Relaxed structures from a DFT study of these cases:
- H2 adsorbed on AlN(0001), with NH2 on three in four of the top Al atoms and NH3 on the rest, carrying the product of Ru(tmm)(CO)3 → Ru(tmm)(CO)2* + CO
- the reaction Ru(tmm)(CO)2* + H2 → Ru(tmm)(CO)2(H2) (which leaves the surface) on AlN(0001), with NH2 on three in four of the top Al atoms and NH3 on the rest, carrying the product of Ru(tmm)(CO)3 → Ru(tmm)(CO)2* + CO
- the reaction Ru(tmm)(CO)2* + H2 → RuH(CO)2(tmm·H)* (and then RuC6H8O2 leaves to the gas) on AlN(0001), with NH2 on three in four of the top Al atoms and NH3 on the rest, carrying the product of Ru(tmm)(CO)3 → Ru(tmm)(CO)2* + CO
- the reaction Ru(tmm)(CO)2* + H2 → Ru(tmm)(CO)(H2)* + CO on AlN(0001), with NH2 on three in four of the top Al atoms and NH3 on the rest, carrying the product of Ru(tmm)(CO)3 → Ru(tmm)(CO)2* + CO

They can include metastable forms and reference structures, such as a clean host or a free molecule. Learned potentials proposed many of the starting structures, and made any amorphous part.

A slab (Al48C6H44N60O2Ru), relaxed in r2SCAN+rVV10 with the first 57 atoms held:
161
Lattice="10.7517 0 0 -5.3759 9.3113 0 0 0 32.5" pbc="T T F"
H 1.787 0.009 6
H -0.886 1.552 6
H 1.786 3.095 6
H 7.163 3.113 6
H 4.49 4.656 6
H 1.787 6.216 6
H 7.163 6.199 6
H -0.885 7.759 6
H 1.787 9.303 6
N 7.169 0.002 7.022
N 4.48 1.552 7.023
N 9.854 1.552 7.022
N 1.793 3.106 7.022
N 7.169 3.103 7.022
N -0.896 4.656 7.023
N 4.478 4.656 7.022
N -3.583 6.209 7.023
N 1.793 6.206 7.022
N -0.897 7.76 7.023
N 4.48 7.759 7.023
N -3.583 9.31 7.023
Al 3.621 0.063 7.587
Al 0.896 1.552 7.617
Al 6.199 1.552 7.587
Al 3.62 3.041 7.587
Al -1.755 3.167 7.587
Al 0.823 4.656 7.587
Al 6.272 4.656 7.617
Al -1.755 6.144 7.587
Al 3.62 6.271 7.587
Al 0.896 7.76 7.617
Al 6.199 7.759 7.587
Al 3.621 9.248 7.587
N 3.584 0 9.482
N 8.96 0 9.482
N 0.896 1.552 9.482
N 6.272 1.552 9.482
N -1.792 3.104 9.482
N 3.584 3.104 9.482
N 0.896 4.656 9.482
N 6.272 4.656 9.482
N -1.792 6.207 9.482
N 3.584 6.207 9.482
N -4.48 7.759 9.482
N 0.896 7.759 9.482
Al 1.792 0 10.07
Al 7.168 0 10.07
Al -0.896 1.552 10.07
Al 4.48 1.552 10.07
Al 1.792 3.104 10.07
Al 7.168 3.104 10.07
Al -0.896 4.656 10.07
Al 4.48 4.656 10.07
Al -3.584 6.207 10.07
Al 1.792 6.207 10.07
Al -0.896 7.759 10.07
Al 4.48 7.759 10.07
N 1.79 0.003 11.949
N 1.787 3.098 11.948
N 4.486 4.655 11.945
N 1.791 6.214 11.945
N 7.166 -0.001 11.953
N -0.893 1.549 11.956
N 4.482 1.551 11.957
N 7.168 3.106 11.953
N -0.898 4.654 11.953
N 7.162 6.206 11.951
N -0.891 7.762 11.95
N 4.481 7.761 11.961
Al 8.955 0.002 12.573
Al 0.895 1.547 12.583
Al 6.278 1.553 12.573
Al 3.581 3.108 12.552
Al 8.959 3.099 12.569
Al 0.9 4.659 12.551
Al 6.272 4.653 12.581
Al -1.796 6.211 12.553
Al 3.583 6.201 12.558
Al -4.474 7.764 12.571
Al 0.899 7.761 12.582
Al -1.797 9.309 12.561
N 3.576 0 14.444
N 3.576 3.107 14.425
N 0.901 4.663 14.424
N -1.796 6.211 14.425
N 3.585 6.195 14.435
N 0.897 1.542 14.466
N 6.272 1.558 14.461
N -1.784 3.1 14.456
N 6.272 4.65 14.459
N -4.47 7.772 14.46
N 0.899 7.761 14.461
N 3.575 9.306 14.461
Al 4.469 1.556 14.979
Al 1.784 3.107 15.045
Al -0.891 4.666 14.977
Al 4.479 7.748 14.987
Al 1.808 0.009 15.102
Al 7.155 0.001 15.099
Al 9.857 1.541 15.084
Al 7.177 3.111 15.093
Al 4.481 4.644 15.066
Al -3.582 6.204 15.067
Al 1.794 6.209 15.068
Al -0.899 7.754 15.06
N 7.028 0.036 16.946
N 9.897 1.395 16.923
N 4.423 1.603 16.912
N 1.666 3.112 16.884
N 7.301 3.191 16.936
N 4.521 4.507 16.92
N -0.838 4.744 16.912
N 7.092 6.193 16.919
N 1.864 6.275 16.926
N 4.448 7.603 16.92
N -0.88 7.702 16.909
N -3.652 9.259 17.032
H 0.785 0.368 17.126
H 4.463 2.608 17.188
H 0.004 4.232 17.226
H 7.178 5.224 17.228
H -0.796 5.744 17.188
H 3.567 7.11 17.182
H 5.271 7.051 17.219
H -3.825 8.271 17.215
H -0.092 8.278 17.207
H 5.23 1.094 17.28
H 3.584 1.177 17.316
H 1.559 2.198 17.305
H -1.686 4.324 17.298
H 5.333 4.955 17.329
H 1.077 6.771 17.331
H 7.187 0.915 17.418
H 9.098 1 17.397
H 8.023 2.634 17.373
H 2.434 3.52 17.4
H 3.746 4.925 17.42
H 1.844 5.377 17.394
H -2.914 6.666 17.414
H -1.679 8.13 17.364
H 4.48 8.508 17.382
H -0.419 2.074 17.531
H 6.495 3.226 17.545
H 1.997 8.6 17.533
H -2.068 6.963 19.24
H -0.567 8.931 19.151
Ru 1.973 0.24 19.444
C 0.121 0.002 19.661
C 1.933 2.099 19.658
H 5.134 6.066 19.655
C 4.188 0.09 19.903
H 4.51 5.764 19.926
O 4.376 9.198 19.916
O 1.976 3.202 19.999
C -2.655 7.47 19.997
H 4.597 0.979 20.369
H -3.378 6.863 20.528
C -2.055 8.571 20.674
C -2.942 9.288 21.545
H 2.796 0.873 22.035
H -3.697 8.733 22.088

A slab (Al48C6H42N60O2Ru), relaxed in r2SCAN+rVV10 with the first 57 atoms held:
159
Lattice="10.7517 0 0 -5.3759 9.3113 0 0 0 32.5" pbc="T T F"
H 1.787 0.009 6
H -0.886 1.552 6
H 1.786 3.095 6
H 7.163 3.113 6
H 4.49 4.656 6
H 1.787 6.216 6
H 7.163 6.199 6
H -0.885 7.759 6
H 1.787 9.303 6
N 7.169 0.002 7.022
N 4.48 1.552 7.023
N 9.854 1.552 7.022
N 1.793 3.106 7.022
N 7.169 3.103 7.022
N -0.896 4.656 7.023
N 4.478 4.656 7.022
N -3.583 6.209 7.023
N 1.793 6.206 7.022
N -0.897 7.76 7.023
N 4.48 7.759 7.023
N -3.583 9.31 7.023
Al 3.621 0.063 7.587
Al 0.896 1.552 7.617
Al 6.199 1.552 7.587
Al 3.62 3.04 7.587
Al -1.755 3.167 7.587
Al 0.823 4.656 7.587
Al 6.272 4.656 7.617
Al -1.755 6.144 7.587
Al 3.62 6.271 7.587
Al 0.896 7.76 7.617
Al 6.199 7.759 7.587
Al 3.621 9.248 7.587
N 3.584 0 9.482
N 8.96 0 9.482
N 0.896 1.552 9.482
N 6.272 1.552 9.482
N -1.792 3.104 9.482
N 3.584 3.104 9.482
N 0.896 4.656 9.482
N 6.272 4.656 9.482
N -1.792 6.208 9.482
N 3.584 6.208 9.482
N -4.48 7.759 9.482
N 0.896 7.759 9.482
Al 1.792 0 10.07
Al 7.168 0 10.07
Al -0.896 1.552 10.07
Al 4.48 1.552 10.07
Al 1.792 3.104 10.07
Al 7.168 3.104 10.07
Al -0.896 4.656 10.07
Al 4.48 4.656 10.07
Al -3.584 6.208 10.07
Al 1.792 6.208 10.07
Al -0.896 7.759 10.07
Al 4.48 7.759 10.07
N 1.792 0.005 11.946
N 4.483 4.652 11.948
N 1.795 6.214 11.948
N 7.159 6.206 11.949
N -0.89 7.759 11.948
N -0.891 1.548 11.953
N 4.481 1.552 11.958
N 1.786 3.101 11.95
N 7.169 3.108 11.951
N -0.897 4.654 11.953
N 4.481 7.759 11.961
N 1.789 9.31 11.951
Al -1.799 6.21 12.55
Al 8.953 0.002 12.569
Al 0.897 1.549 12.582
Al 6.279 1.555 12.568
Al 3.578 3.108 12.561
Al 8.96 3.097 12.566
Al 0.9 4.664 12.557
Al 6.27 4.653 12.582
Al 3.585 6.199 12.566
Al -4.473 7.766 12.566
Al 0.9 7.76 12.582
Al -1.795 9.306 12.556
N -1.781 3.095 14.45
N 3.566 3.101 14.441
N 0.897 4.678 14.434
N -1.807 6.209 14.421
N 3.596 6.191 14.45
N -1.793 9.304 14.438
N 0.903 1.543 14.464
N 6.275 1.562 14.452
N 6.268 4.652 14.459
N -4.467 7.78 14.453
N 0.899 7.759 14.46
N 3.572 9.307 14.452
Al 4.474 1.55 14.968
Al -0.898 4.664 14.972
Al 4.482 7.756 14.977
Al 1.817 0.013 15.09
Al 7.155 0.004 15.096
Al 9.859 1.538 15.083
Al 1.767 3.118 15.056
Al 7.179 3.111 15.091
Al 4.484 4.63 15.087
Al 1.805 6.218 15.083
Al 7.16 6.206 15.06
Al -0.897 7.745 15.052
N 7.01 0.039 16.94
N 9.9 1.365 16.92
N 4.471 1.5 16.897
N 1.558 3.123 16.875
N 7.314 3.198 16.932
N 4.522 4.425 16.925
N -0.94 4.753 16.901
N 7.021 6.213 16.912
N 1.918 6.334 16.926
N -0.873 7.641 16.902
N 4.502 7.684 16.91
N -3.601 9.303 17.029
H 0.846 0.429 17.135
H 5.276 0.926 17.191
H 4.589 2.465 17.233
H -1.833 4.355 17.218
H 7.036 5.247 17.236
H -0.878 5.757 17.172
H 5.319 7.112 17.203
H 3.612 7.265 17.219
H -0.058 8.165 17.219
H -3.789 8.32 17.229
H 3.625 1.093 17.304
H -0.157 4.205 17.268
H 4.585 8.624 17.297
H 9.092 1.026 17.422
H 1.755 2.29 17.413
H 7.994 2.62 17.403
H 1.798 3.917 17.448
H 3.673 4.161 17.405
H 2.5 5.676 17.425
H -2.976 6.649 17.425
H -1.652 8.087 17.373
H 7.214 0.883 17.453
H -0.367 2.058 17.476
H 6.48 3.285 17.497
H 5.042 5.056 17.518
H 1.086 6.5 17.478
H 1.945 8.546 17.47
H -0.53 8.783 19.161
H -2.173 6.927 19.251
Ru 2.062 0.29 19.446
C 2.175 2.148 19.626
C 0.199 0.143 19.672
O 2.324 3.258 19.917
C -1.118 9.294 19.913
O 9.834 0.05 19.951
C -2.725 7.477 20.004
H 4.729 0.841 20.378
H -3.495 6.925 20.529
C -2.046 8.531 20.684
C 2.495 0.004 21.549
H 2.922 0.872 22.036
H -3.676 8.82 22.092

A slab (Al48C6H44N60O2Ru), relaxed in r2SCAN+rVV10 with the first 57 atoms held:
161
Lattice="10.7517 0 0 -5.3759 9.3113 0 0 0 32.5" pbc="T T F"
H 1.787 0.009 6
H -0.886 1.552 6
H 1.786 3.095 6
H 7.163 3.113 6
H 4.49 4.656 6
H 1.787 6.216 6
H 7.163 6.199 6
H -0.885 7.759 6
H 1.787 9.303 6
N 7.169 0.002 7.022
N 4.48 1.552 7.023
N 9.854 1.552 7.022
N 1.793 3.106 7.022
N 7.169 3.103 7.022
N -0.896 4.656 7.023
N 4.478 4.656 7.022
N -3.583 6.209 7.023
N 1.793 6.206 7.022
N -0.897 7.76 7.023
N 4.48 7.759 7.023
N -3.583 9.31 7.023
Al 3.621 0.063 7.587
Al 0.896 1.552 7.617
Al 6.199 1.552 7.587
Al 3.62 3.04 7.587
Al -1.755 3.167 7.587
Al 0.823 4.656 7.587
Al 6.272 4.656 7.617
Al -1.755 6.144 7.587
Al 3.62 6.271 7.587
Al 0.896 7.76 7.617
Al 6.199 7.759 7.587
Al 3.621 9.248 7.587
N 3.584 0 9.482
N 8.96 0 9.482
N 0.896 1.552 9.482
N 6.272 1.552 9.482
N -1.792 3.104 9.482
N 3.584 3.104 9.482
N 0.896 4.656 9.482
N 6.272 4.656 9.482
N -1.792 6.208 9.482
N 3.584 6.208 9.482
N -4.48 7.759 9.482
N 0.896 7.759 9.482
Al 1.792 0 10.07
Al 7.168 0 10.07
Al -0.896 1.552 10.07
Al 4.48 1.552 10.07
Al 1.792 3.104 10.07
Al 7.168 3.104 10.07
Al -0.896 4.656 10.07
Al 4.48 4.656 10.07
Al -3.584 6.208 10.07
Al 1.792 6.208 10.07
Al -0.896 7.759 10.07
Al 4.48 7.759 10.07
N 1.79 0.006 11.945
N 7.162 6.203 11.946
N -0.889 7.757 11.946
N -0.893 1.549 11.951
N 4.481 1.554 11.957
N 1.787 3.103 11.951
N 7.169 3.109 11.951
N -0.895 4.655 11.957
N 4.483 4.652 11.951
N 1.794 6.213 11.952
N 4.478 7.758 11.959
N 1.788 9.309 11.951
Al 8.953 0.003 12.567
Al 0.895 1.553 12.58
Al 6.28 1.555 12.565
Al 3.576 3.107 12.564
Al 8.961 3.097 12.566
Al 0.902 4.662 12.566
Al 6.271 4.655 12.582
Al -1.798 6.211 12.554
Al 3.585 6.199 12.569
Al -4.474 7.762 12.555
Al 0.898 7.759 12.585
Al -1.793 9.304 12.551
N 6.278 1.563 14.447
N -1.782 3.095 14.449
N 3.566 3.099 14.449
N -1.805 6.212 14.429
N -4.47 7.768 14.431
N -1.79 9.299 14.425
N 0.897 1.553 14.458
N 0.901 4.675 14.452
N 6.27 4.655 14.461
N 3.596 6.192 14.456
N 0.899 7.759 14.465
N 3.572 9.307 14.45
Al 4.477 1.543 14.961
Al -0.9 4.664 14.973
Al 4.488 7.759 14.972
Al 1.802 0.006 15.063
Al 7.156 0.007 15.094
Al 9.859 1.537 15.085
Al 1.768 3.11 15.074
Al 7.18 3.113 15.087
Al 4.487 4.631 15.085
Al 1.808 6.224 15.092
Al 7.159 6.213 15.067
Al -0.897 7.751 15.064
N 1.876 0.1 16.928
N 7.011 0.051 16.937
N 9.895 1.377 16.926
N 4.44 1.461 16.889
N 1.594 3.155 16.921
N 7.297 3.22 16.927
N 4.534 4.435 16.93
N -0.945 4.749 16.902
N 7.036 6.229 16.929
N 1.94 6.35 16.936
N -0.856 7.634 16.92
N 4.576 7.753 16.904
H 1.017 0.557 17.235
H 5.235 0.879 17.191
H 3.542 1.015 17.166
H -1.844 4.355 17.211
H 7.061 5.258 17.241
H -0.88 5.755 17.176
H 5.411 7.192 17.18
H 4.684 8.729 17.211
H 4.534 2.412 17.257
H -0.175 4.2 17.289
H 3.705 7.361 17.272
H -0.03 8.126 17.255
H 9.058 1.108 17.42
H 7.947 2.632 17.426
H 1.804 4.023 17.393
H 3.668 4.199 17.394
H 2.594 5.747 17.415
H -2.928 6.652 17.406
H -1.621 8.079 17.412
H -3.528 8.508 17.388
H 7.195 0.895 17.459
H -0.347 2.07 17.459
H 1.938 2.384 17.477
H 6.442 3.314 17.46
H 5.047 5.092 17.503
H 1.121 6.47 17.517
H 1.954 8.556 17.459
H 0.584 3.092 19.165
H 2.622 1.133 19.309
H 3.459 2.692 19.494
O 8.302 2.027 19.834
C 3.091 1.812 20.024
O -0.372 6.105 20.013
C 9.31 2.493 20.142
C -0.168 5.002 20.268
H 3.956 1.298 20.453
Ru 0.21 3.205 20.663
H 0.991 0.373 21.007
C 2.152 2.193 21.128
H 2.92 4.204 21.339
C 1.084 1.34 21.485
C 2.167 3.498 21.664
H 0.661 1.407 22.487
H 1.774 3.667 22.666

A slab (Al48C6H44N60O2Ru), relaxed in r2SCAN+rVV10 with the first 57 atoms held:
161
Lattice="10.7517 0 0 -5.3759 9.3113 0 0 0 32.5" pbc="T T F"
H 1.787 0.009 6
H -0.886 1.552 6
H 1.786 3.095 6
H 7.163 3.113 6
H 4.49 4.656 6
H 1.787 6.216 6
H 7.163 6.199 6
H -0.885 7.759 6
H 1.787 9.303 6
N 7.169 0.002 7.022
N 4.48 1.552 7.023
N 9.854 1.552 7.022
N 1.793 3.106 7.022
N 7.169 3.103 7.022
N -0.896 4.656 7.023
N 4.478 4.656 7.022
N -3.583 6.209 7.023
N 1.793 6.206 7.022
N -0.897 7.76 7.023
N 4.48 7.759 7.023
N -3.583 9.31 7.023
Al 3.621 0.063 7.587
Al 0.896 1.552 7.617
Al 6.199 1.552 7.587
Al 3.62 3.041 7.587
Al -1.755 3.167 7.587
Al 0.823 4.656 7.587
Al 6.272 4.656 7.617
Al -1.755 6.144 7.587
Al 3.62 6.271 7.587
Al 0.896 7.76 7.617
Al 6.199 7.759 7.587
Al 3.621 9.248 7.587
N 3.584 0 9.482
N 8.96 0 9.482
N 0.896 1.552 9.482
N 6.272 1.552 9.482
N -1.792 3.104 9.482
N 3.584 3.104 9.482
N 0.896 4.656 9.482
N 6.272 4.656 9.482
N -1.792 6.207 9.482
N 3.584 6.207 9.482
N -4.48 7.759 9.482
N 0.896 7.759 9.482
Al 1.792 0 10.07
Al 7.168 0 10.07
Al -0.896 1.552 10.07
Al 4.48 1.552 10.07
Al 1.792 3.104 10.07
Al 7.168 3.104 10.07
Al -0.896 4.656 10.07
Al 4.48 4.656 10.07
Al -3.584 6.207 10.07
Al 1.792 6.207 10.07
Al -0.896 7.759 10.07
Al 4.48 7.759 10.07
N 1.788 0.004 11.949
N 1.787 3.098 11.947
N 4.485 4.655 11.945
N 1.79 6.213 11.948
N -0.891 7.762 11.95
N -0.892 1.55 11.956
N 4.481 1.55 11.959
N 7.168 3.107 11.951
N -0.896 4.655 11.954
N 7.163 6.206 11.953
N 4.482 7.759 11.959
N 1.79 9.309 11.951
Al 8.955 0 12.567
Al 0.898 1.549 12.585
Al 6.28 1.554 12.567
Al 3.578 3.11 12.554
Al 8.959 3.101 12.567
Al 0.901 4.657 12.557
Al 6.272 4.653 12.581
Al -1.794 6.212 12.556
Al 3.583 6.201 12.559
Al -4.474 7.764 12.571
Al 0.897 7.761 12.583
Al -1.8 9.306 12.561
N 3.574 3.11 14.427
N 0.903 4.658 14.433
N -1.792 6.213 14.43
N 3.585 6.196 14.436
N -1.805 9.309 14.445
N 0.9 1.546 14.468
N 6.277 1.559 14.452
N -1.786 3.103 14.452
N 6.272 4.65 14.458
N -4.472 7.772 14.461
N 0.897 7.762 14.462
N 3.574 9.303 14.452
Al 4.473 1.555 14.957
Al -0.89 4.665 14.981
Al 4.477 7.751 14.986
Al 1.802 0.01 15.111
Al 7.157 0.002 15.094
Al 9.855 1.541 15.064
Al 1.788 3.104 15.069
Al 7.177 3.11 15.095
Al 4.483 4.645 15.069
Al -3.581 6.203 15.062
Al 1.794 6.21 15.066
Al -0.899 7.759 15.074
N 7.039 0.035 16.939
N 9.887 1.39 16.897
N 4.431 1.573 16.878
N 1.693 3.113 16.917
N 7.29 3.188 16.939
N 4.525 4.509 16.92
N -0.828 4.739 16.919
N 7.116 6.197 16.917
N 1.868 6.273 16.925
N 4.444 7.602 16.921
N -0.871 7.705 16.923
N -3.684 9.252 17.042
H 0.747 0.352 17.128
H 5.228 1.047 17.247
H 4.475 2.566 17.182
H 0.017 4.237 17.239
H 7.193 5.225 17.222
H -0.786 5.741 17.191
H 5.261 7.037 17.205
H 3.558 7.111 17.175
H -3.836 8.258 17.215
H -0.079 8.262 17.243
H 9.066 1.004 17.342
H 3.58 1.146 17.253
H -1.669 4.321 17.319
H 5.345 4.931 17.34
H 1.065 6.746 17.327
H 7.175 0.909 17.427
H 1.533 2.212 17.352
H 8.013 2.645 17.391
H 2.496 3.475 17.417
H 3.756 4.924 17.43
H 1.855 5.36 17.367
H -2.845 6.648 17.36
H -1.655 8.106 17.428
H 4.496 8.498 17.401
H -0.495 2.117 17.491
H 6.484 3.227 17.547
H 1.985 8.587 17.522
H 6.094 6.991 19.238
H -2.18 6.965 19.262
Ru 1.941 0.294 19.425
C 0.57 1.555 19.608
C 3.306 1.56 19.6
H 2.928 5.654 19.685
O -0.256 2.317 19.885
O 4.129 2.322 19.883
H 3.386 5.123 19.934
C -2.216 7.767 19.989
C 6.109 7.768 19.995
H -1.275 8 20.472
H 5.17 7.979 20.493
C -3.427 7.978 20.71
C -3.421 9.148 21.543
H 2.874 0.109 22.049
H 1.042 0.114 22.056

A slab (Al48C6H44N60O2Ru), relaxed in r2SCAN+rVV10 with the first 57 atoms held:
161
Lattice="10.7517 0 0 -5.3759 9.3113 0 0 0 32.5" pbc="T T F"
H 1.787 0.009 6
H -0.886 1.552 6
H 1.786 3.095 6
H 7.163 3.113 6
H 4.49 4.656 6
H 1.787 6.216 6
H 7.163 6.199 6
H -0.885 7.759 6
H 1.787 9.303 6
N 7.169 0.002 7.022
N 4.48 1.552 7.023
N 9.854 1.552 7.022
N 1.793 3.106 7.022
N 7.169 3.103 7.022
N -0.896 4.656 7.023
N 4.478 4.656 7.022
N -3.583 6.209 7.023
N 1.793 6.206 7.022
N -0.897 7.76 7.023
N 4.48 7.759 7.023
N -3.583 9.31 7.023
Al 3.621 0.063 7.587
Al 0.896 1.552 7.617
Al 6.199 1.552 7.587
Al 3.62 3.041 7.587
Al -1.755 3.167 7.587
Al 0.823 4.656 7.587
Al 6.272 4.656 7.617
Al -1.755 6.144 7.587
Al 3.62 6.271 7.587
Al 0.896 7.76 7.617
Al 6.199 7.759 7.587
Al 3.621 9.248 7.587
N 3.584 0 9.482
N 8.96 0 9.482
N 0.896 1.552 9.482
N 6.272 1.552 9.482
N -1.792 3.104 9.482
N 3.584 3.104 9.482
N 0.896 4.656 9.482
N 6.272 4.656 9.482
N -1.792 6.207 9.482
N 3.584 6.207 9.482
N -4.48 7.759 9.482
N 0.896 7.759 9.482
Al 1.792 0 10.07
Al 7.168 0 10.07
Al -0.896 1.552 10.07
Al 4.48 1.552 10.07
Al 1.792 3.104 10.07
Al 7.168 3.104 10.07
Al -0.896 4.656 10.07
Al 4.48 4.656 10.07
Al -3.584 6.207 10.07
Al 1.792 6.207 10.07
Al -0.896 7.759 10.07
Al 4.48 7.759 10.07
N 1.79 0.006 11.947
N 7.169 3.109 11.949
N 4.484 4.652 11.948
N 1.793 6.213 11.95
N -0.891 7.759 11.948
N 1.788 9.309 11.949
N -0.89 1.549 11.954
N 4.48 1.552 11.96
N 1.786 3.101 11.95
N -0.895 4.655 11.955
N 7.161 6.207 11.95
N 4.482 7.758 11.96
Al 8.953 0.001 12.562
Al 0.899 1.551 12.585
Al 6.281 1.556 12.564
Al 3.575 3.109 12.562
Al 8.96 3.099 12.565
Al 0.901 4.661 12.563
Al 6.27 4.653 12.581
Al -1.797 6.211 12.554
Al 3.585 6.198 12.565
Al -4.473 7.767 12.566
Al 0.898 7.76 12.582
Al -1.797 9.304 12.558
N 6.278 1.563 14.445
N -1.784 3.098 14.447
N 3.565 3.102 14.442
N 0.899 4.672 14.445
N -1.803 6.211 14.427
N 3.596 6.191 14.448
N -1.799 9.301 14.44
N 3.57 9.304 14.442
N 0.905 1.547 14.468
N 6.27 4.653 14.457
N -4.468 7.78 14.453
N 0.897 7.759 14.461
Al 4.477 1.549 14.951
Al -0.898 4.663 14.976
Al 4.48 7.758 14.973
Al 1.81 0.014 15.098
Al 7.156 0.005 15.089
Al 9.855 1.536 15.066
Al 1.771 3.115 15.082
Al 7.179 3.111 15.095
Al 4.486 4.631 15.084
Al 1.805 6.219 15.08
Al 7.161 6.206 15.058
Al -0.896 7.749 15.065
N 7.018 0.045 16.932
N 9.897 1.367 16.897
N 4.477 1.466 16.868
N 1.591 3.126 16.912
N 7.305 3.199 16.935
N 4.527 4.427 16.916
N -0.933 4.749 16.907
N 7.045 6.22 16.914
N 1.932 6.332 16.924
N -0.864 7.642 16.915
N 4.495 7.686 16.907
N -3.639 9.297 17.039
H 0.798 0.41 17.128
H 5.275 0.877 17.156
H 4.6 2.415 17.235
H -1.825 4.357 17.232
H 7.048 5.252 17.234
H -0.867 5.755 17.174
H 5.307 7.112 17.196
H 3.604 7.263 17.208
H -3.803 8.307 17.225
H 3.621 1.056 17.25
H -0.154 4.203 17.284
H -0.043 8.136 17.258
H 4.583 8.622 17.307
H 7.2 0.896 17.445
H 9.074 1.063 17.396
H -0.386 2.091 17.423
H 7.988 2.643 17.427
H 3.696 4.117 17.399
H 2.536 5.67 17.39
H -2.907 6.629 17.383
H -1.629 8.073 17.423
H 1.787 2.313 17.482
H 6.471 3.297 17.498
H 1.802 3.945 17.462
H 5.046 5.037 17.533
H 1.105 6.468 17.49
H 1.945 8.553 17.468
H -2.11 7.03 19.261
H 6.159 7.026 19.251
Ru 1.975 0.341 19.426
C 0.57 1.567 19.61
C 3.31 1.639 19.578
O 4.112 2.433 19.838
H 3.029 5.748 19.771
O -0.272 2.308 19.889
H 3.379 5.102 19.886
C -2.152 7.833 19.986
C 6.173 7.8 20.011
H 5.235 8.005 20.513
H -1.211 8.08 20.462
C -3.361 8.028 20.716
C -3.367 9.201 21.545
H 2.928 0.177 22.043
H 1.096 0.155 22.065

A slab (Al48C6H42N60O2Ru), relaxed in r2SCAN+rVV10 with the first 57 atoms held:
159
Lattice="10.7517 0 0 -5.3759 9.3113 0 0 0 32.5" pbc="T T F"
H 1.787 0.009 6
H -0.886 1.552 6
H 1.786 3.095 6
H 7.163 3.113 6
H 4.49 4.656 6
H 1.787 6.216 6
H 7.163 6.199 6
H -0.885 7.759 6
H 1.787 9.303 6
N 7.169 0.002 7.022
N 4.48 1.552 7.023
N 9.854 1.552 7.022
N 1.793 3.106 7.022
N 7.169 3.103 7.022
N -0.896 4.656 7.023
N 4.478 4.656 7.022
N -3.583 6.209 7.023
N 1.793 6.206 7.022
N -0.897 7.76 7.023
N 4.48 7.759 7.023
N -3.583 9.31 7.023
Al 3.621 0.063 7.587
Al 0.896 1.552 7.617
Al 6.199 1.552 7.587
Al 3.62 3.041 7.587
Al -1.755 3.167 7.587
Al 0.823 4.656 7.587
Al 6.272 4.656 7.617
Al -1.755 6.144 7.587
Al 3.62 6.271 7.587
Al 0.896 7.76 7.617
Al 6.199 7.759 7.587
Al 3.621 9.248 7.587
N 3.584 0 9.482
N 8.96 0 9.482
N 0.896 1.552 9.482
N 6.272 1.552 9.482
N -1.792 3.104 9.482
N 3.584 3.104 9.482
N 0.896 4.656 9.482
N 6.272 4.656 9.482
N -1.792 6.207 9.482
N 3.584 6.207 9.482
N -4.48 7.759 9.482
N 0.896 7.759 9.482
Al 1.792 0 10.07
Al 7.168 0 10.07
Al -0.896 1.552 10.07
Al 4.48 1.552 10.07
Al 1.792 3.104 10.07
Al 7.168 3.104 10.07
Al -0.896 4.656 10.07
Al 4.48 4.656 10.07
Al -3.584 6.207 10.07
Al 1.792 6.207 10.07
Al -0.896 7.759 10.07
Al 4.48 7.759 10.07
N 1.791 0.005 11.947
N 4.484 4.652 11.95
N 1.794 6.214 11.949
N 7.161 6.204 11.948
N -0.889 7.759 11.947
N -0.893 1.549 11.952
N 4.481 1.553 11.958
N 1.787 3.102 11.95
N 7.169 3.108 11.952
N -0.897 4.654 11.955
N 4.479 7.758 11.96
N 1.788 9.31 11.952
Al 8.954 0.002 12.568
Al 0.895 1.552 12.578
Al 6.28 1.555 12.568
Al 3.577 3.108 12.564
Al 8.96 3.097 12.569
Al 0.9 4.663 12.56
Al 6.27 4.653 12.584
Al -1.798 6.211 12.552
Al 3.585 6.198 12.567
Al -4.475 7.763 12.559
Al 0.899 7.759 12.584
Al -1.793 9.305 12.553
N 3.565 3.1 14.447
N 0.898 4.676 14.439
N -1.803 6.211 14.423
N 3.595 6.19 14.45
N -4.47 7.774 14.442
N -1.792 9.303 14.434
N 0.898 1.548 14.458
N 6.276 1.562 14.452
N -1.782 3.095 14.455
N 6.269 4.653 14.462
N 0.899 7.759 14.464
N 3.574 9.307 14.452
Al 4.475 1.548 14.968
Al -0.898 4.665 14.976
Al 4.482 7.754 14.974
Al 1.811 0.013 15.059
Al 7.156 0.004 15.094
Al 9.86 1.538 15.086
Al 1.766 3.116 15.065
Al 7.179 3.111 15.097
Al 4.484 4.631 15.091
Al 1.804 6.217 15.085
Al 7.164 6.207 15.061
Al -0.897 7.748 15.064
N 7.021 0.04 16.937
N 9.895 1.354 16.931
N 4.489 1.476 16.896
N 1.55 3.108 16.888
N 7.304 3.198 16.936
N 4.522 4.428 16.927
N -0.938 4.754 16.904
N 7.044 6.231 16.915
N 1.923 6.327 16.928
N -0.873 7.64 16.913
N 4.492 7.68 16.91
N -3.633 9.275 16.977
H 0.815 0.408 17.102
H -3.822 8.283 17.121
H 5.296 0.895 17.172
H 4.61 2.433 17.249
H -1.833 4.363 17.223
H 7.005 5.271 17.249
H -0.873 5.759 17.176
H 5.305 7.111 17.209
H 3.599 7.256 17.208
H 3.647 1.062 17.308
H -0.157 4.204 17.273
H -0.063 8.149 17.26
H 4.568 8.622 17.299
H 9.052 1.041 17.391
H 1.763 2.268 17.411
H 7.98 2.636 17.431
H 3.687 4.126 17.41
H 2.509 5.665 17.417
H -2.924 6.626 17.423
H -1.651 8.058 17.415
H 7.199 0.884 17.46
H -0.403 2.071 17.483
H 6.471 3.313 17.498
H 1.815 3.893 17.465
H 5.028 5.048 17.543
H 1.092 6.487 17.483
H 1.93 8.542 17.473
Ru 2.171 0.198 19.278
C 2.646 1.996 19.508
H -0.865 8.105 19.471
C -4.035 7.806 19.72
O 2.909 3.077 19.825
H 4.708 0.502 20.02
C -1.315 8.933 20.022
O 6.096 6.941 20.147
C -1.886 8.597 21.342
C 2.341 0.224 21.444
H 2.614 1.215 21.808
H -0.852 6.81 21.791
H -3.895 9.16 21.999
C -1.638 7.503 22.07
H -2.223 7.271 22.952
